Computed properties of Fr2KInCl6 (Fm-3m)

Fr2KInCl6 was modelled from Fr2KAlCl6 (Fm-3m; itself a constructed crystal) by replacing Al by In.

Method
The geometry is from HSE06 (VASP, 450 eV cutoff) under symmetry constraints. Values from r2SCAN (VASP), the machine-learned potential PET-MAD-S 1.6 and SCAN (VASP) follow a separate relaxation.

Computing times, on virtual CPUs of a shared Intel Xeon server
Method | k-points | One run
HSE06 (VASP) | 2×2×2 | 3.6 min on 2 CPUs
r2SCAN (VASP) | 4×4×4 | 3.5 min on 1 CPU
SCAN (VASP) | 4×4×4 | 3.7 min on 2 CPUs
TPSSh (VASP) | 3×3×3 | 2.5 min on 16 CPUs
HSE06+BSE (VASP) | 4×4×4 | 21 min on 16 CPUs
PET-MAD-S 1.6 | n/a | under 1 s on 1 CPU
One run is the wall time to compute the 10-atom cell from scratch, at fixed geometry with those k-points, plus any analysis of its bands, orbitals and charges, which differs between methods. Semilocal runs correct the energies, forces and stresses of HSE06 (VASP) for a coarse k-mesh, and a single run's time leaves them out. The time of a method with +BSE in its name includes its semilocal bands and screening, but not the run whose gap it borrows.

Optical values are for the mean permittivity over polarisations, from direct transitions, broadened by 0.1 eV or more, and lack excitons, local fields and phonons. They have a k-mesh of their own (6×6×6), which can leave them a few per cent off. For HSE06 they come from its own bands, often on a coarser mesh. The onset of absorption is not the band gap. In tests on known crystals, it was typically 23% too low in PBEsol and 8% too low in r2SCAN, but 9% too high with the hybrid HSE06. In tests on transparent crystals, the index at 589 nm was typically 11% too high in PBEsol and 6% too high in r2SCAN, and 3 or 4% off with the hybrid HSE06. In tests on known crystals, the index and extinction at 193 nm were typically 0.1 off, and at times 0.6. A method whose gap is too narrow can find absorption in a crystal that is really transparent at that wavelength. The HSE06 k-mesh is coarse, which can put its gap about 0.05 eV off.

Structure
Cubic, Fm-3m (No. 225), with a = 11.104 Å
In 4b (0, 0, 1/2)
Cl 24e (0, 0, 0.2726)
K 4a (0, 0, 0)
Fr 8c (1/4, 1/4, 1/4)

K has 6 Cl at 3.03 Å; In has 6 Cl at 2.53 Å.

Properties
Property | HSE06 | r2SCAN | PET-MAD-S 1.6 | SCAN
Band gap (eV) | 5.04 | 4.26 | n/a | 4.26
Formation energy (eV/atom) | −1.780 | −1.960 | −1.995 | −1.961
Volume per atom (Å³) | 34.23 | 33.41 | 32.80 | 32.90
Onset of strong absorption (10 per μm), in eV | 5.96 | 5.15 | n/a | n/a
Reflectance at 589 nm (%) | 6.2 | 7.1 | n/a | n/a
Refractive index at 589 nm | 1.66 | 1.73 | n/a | n/a
Extinction coefficient at 193 nm | 0.21 | 0.05 | n/a | n/a
Bulk modulus (GPa) | n/a | n/a | 22 | n/a

In HSE06 the gap is direct; the valence edge is mainly Cl p; the conduction edge is mainly In s and Cl p. PBEsol in the program VASP disagrees on the extinction coefficient at 193 nm, giving 0.67. Excitons were added by the Bethe-Salpeter equation (HSE06+BSE, in VASP), on PBEsol bands moved rigidly to the gap of HSE06. In tests, such excitons' binding energies lay up to 35% above those of published calculations. The ions are held still. In a polar crystal their screening weakens the real binding, at times severalfold if it is well under 1 eV. The equation's k-mesh and limited bands can put its refractive index 5% off, or 10% near the absorption edge. HSE06's gap is often 1 to 3 eV too narrow in a wide-gap crystal, and about 1 eV in a thin film, which puts the excitons too low by as much, and an index up to 15% too high. In HSE06+BSE, the lowest direct exciton's binding energy is 1.32 eV, the lowest bright exciton's energy is 4.18 eV, the onset of strong absorption is 4.04 eV and the mean refractive index at 589 nm is 1.79. The binding energy counts from the smallest direct gap, and that exciton is dark or weak.

Stability
At 0 K, PBEsol in the program VASP finds it unstable, with imaginary vibration at the zone centre (down to 26i cm⁻¹).